Relaxed surfaces of LiPd3O4 (Pmmm)

Miller indices refer to the conventional cell with roughly a = 2.9 Å, b = 5.4 Å, c = 5.9 Å. A slab's termination, or an adsorbate's site, needn't be the most stable one. Unless it was free, the lattice is the bulk crystal's, which may come from another functional.

A (001) slab with O added as an adsorbate (4 Li, 17 O and 12 Pd atoms), relaxed in r2SCAN with the first 23 atoms held:
33
Lattice="5.378 0 0 0 5.9863 0 0 0 25.8679" pbc="T T F"
Li 2.691 2.992 6.583
O 1.341 1.513 7.298
O 4.041 1.513 7.298
O 1.342 4.457 7.299
O 4.04 4.457 7.299
Pd 0.002 5.978 7.383
Pd 0.002 2.985 7.482
Pd 2.691 1.466 8.771
Pd 2.691 4.506 8.772
Pd 0.002 2.987 10.233
Pd 0.002 5.98 10.229
O 1.346 1.488 10.264
O 4.036 1.488 10.264
O 1.346 4.487 10.266
O 4.036 4.487 10.266
Li 2.691 1.493 11.669
Li 2.691 4.484 11.67
O 1.346 1.49 13.074
O 4.036 1.49 13.074
Pd 0.002 2.99 13.107
O 1.346 4.489 13.075
O 4.036 4.489 13.075
Pd 0.002 5.983 13.11
Pd 2.68 1.486 14.562
Pd 2.727 4.502 14.568
Pd 5.353 3.003 15.839
Pd 5.351 0.023 15.96
O 1.32 1.52 16.031
O 4.02 1.531 16.049
O 1.322 4.482 16.042
O 4.064 4.496 15.997
Li 2.623 2.463 17.118
O 1.697 4.18 17.36

A (001) slab with O added as an adsorbate (4 Li, 17 O and 12 Pd atoms), relaxed in r2SCAN with the first 23 atoms held:
33
Lattice="5.378 0 0 0 5.9863 0 0 0 25.8679" pbc="T T F"
Li 2.691 2.992 6.583
O 1.341 1.513 7.298
O 4.041 1.513 7.298
O 1.342 4.457 7.299
O 4.04 4.457 7.299
Pd 0.002 5.978 7.383
Pd 0.002 2.985 7.482
Pd 2.691 1.466 8.771
Pd 2.691 4.506 8.772
Pd 0.002 2.987 10.233
Pd 0.002 5.98 10.229
O 1.346 1.488 10.264
O 4.036 1.488 10.264
O 1.346 4.487 10.266
O 4.036 4.487 10.266
Li 2.691 1.493 11.669
Li 2.691 4.484 11.67
O 1.346 1.49 13.074
O 4.036 1.49 13.074
Pd 0.002 2.99 13.107
O 1.346 4.489 13.075
O 4.036 4.489 13.075
Pd 0.002 5.983 13.11
Pd 2.769 1.514 14.589
Pd 2.649 4.514 14.553
Pd 0.002 3.005 15.879
O 3.961 4.407 15.989
O 4.113 1.503 16.076
O 1.326 4.453 16.093
O 1.637 1.963 16.172
Pd 5.319 5.877 16.232
Li 2.7 3.412 16.98
O 1.342 0.921 17.056

A (001) slab with Cl added as an adsorbate (1 Cl, 4 Li, 16 O and 12 Pd atoms), relaxed in r2SCAN with the first 23 atoms held:
33
Lattice="5.378 0 0 0 5.9863 0 0 0 25.8679" pbc="T T F"
Li 2.691 2.992 6.583
O 1.341 1.513 7.298
O 4.041 1.513 7.298
O 1.342 4.457 7.299
O 4.04 4.457 7.299
Pd 0.002 5.978 7.383
Pd 0.002 2.985 7.482
Pd 2.691 1.466 8.771
Pd 2.691 4.506 8.772
Pd 0.002 2.987 10.233
Pd 0.002 5.98 10.229
O 1.346 1.488 10.264
O 4.036 1.488 10.264
O 1.346 4.487 10.266
O 4.036 4.487 10.266
Li 2.691 1.493 11.669
Li 2.691 4.484 11.67
O 1.346 1.49 13.074
O 4.036 1.49 13.074
Pd 0.002 2.99 13.107
O 1.346 4.489 13.075
O 4.036 4.489 13.075
Pd 0.002 5.983 13.11
Pd 2.691 4.489 14.546
Pd 2.691 1.495 14.558
Pd 5.376 0.006 15.864
Pd 0.001 2.984 15.878
O 1.317 1.485 15.967
O 4.06 1.488 15.973
O 1.34 4.493 15.988
O 4.035 4.489 15.998
Li 2.664 3.917 17.343
Cl 0.045 3.109 18.298

A (001) slab (4 Li, 16 O and 12 Pd atoms), relaxed in r2SCAN with the first 23 atoms held:
32
Lattice="5.378 0 0 0 5.9863 0 0 0 25.8679" pbc="T T F"
Li 2.691 2.992 6.583
O 1.341 1.513 7.298
O 4.041 1.513 7.298
O 1.342 4.457 7.299
O 4.04 4.457 7.299
Pd 0.002 5.978 7.383
Pd 0.002 2.985 7.482
Pd 2.691 1.466 8.771
Pd 2.691 4.506 8.772
Pd 0.002 2.987 10.233
Pd 0.002 5.98 10.229
O 1.346 1.488 10.264
O 4.036 1.488 10.264
O 1.346 4.487 10.266
O 4.036 4.487 10.266
Li 2.691 1.493 11.669
Li 2.691 4.484 11.67
O 1.346 1.49 13.074
O 4.036 1.49 13.074
Pd 0.002 2.99 13.107
O 1.346 4.489 13.075
O 4.036 4.489 13.075
Pd 0.002 5.983 13.11
Pd 2.691 1.468 14.568
Pd 2.691 4.511 14.568
Pd 0.002 2.991 15.851
O 1.341 1.519 16.04
O 4.041 1.519 16.04
O 1.341 4.463 16.04
O 4.041 4.463 16.04
Pd 0.002 5.985 15.951
Li 2.691 3.007 16.752
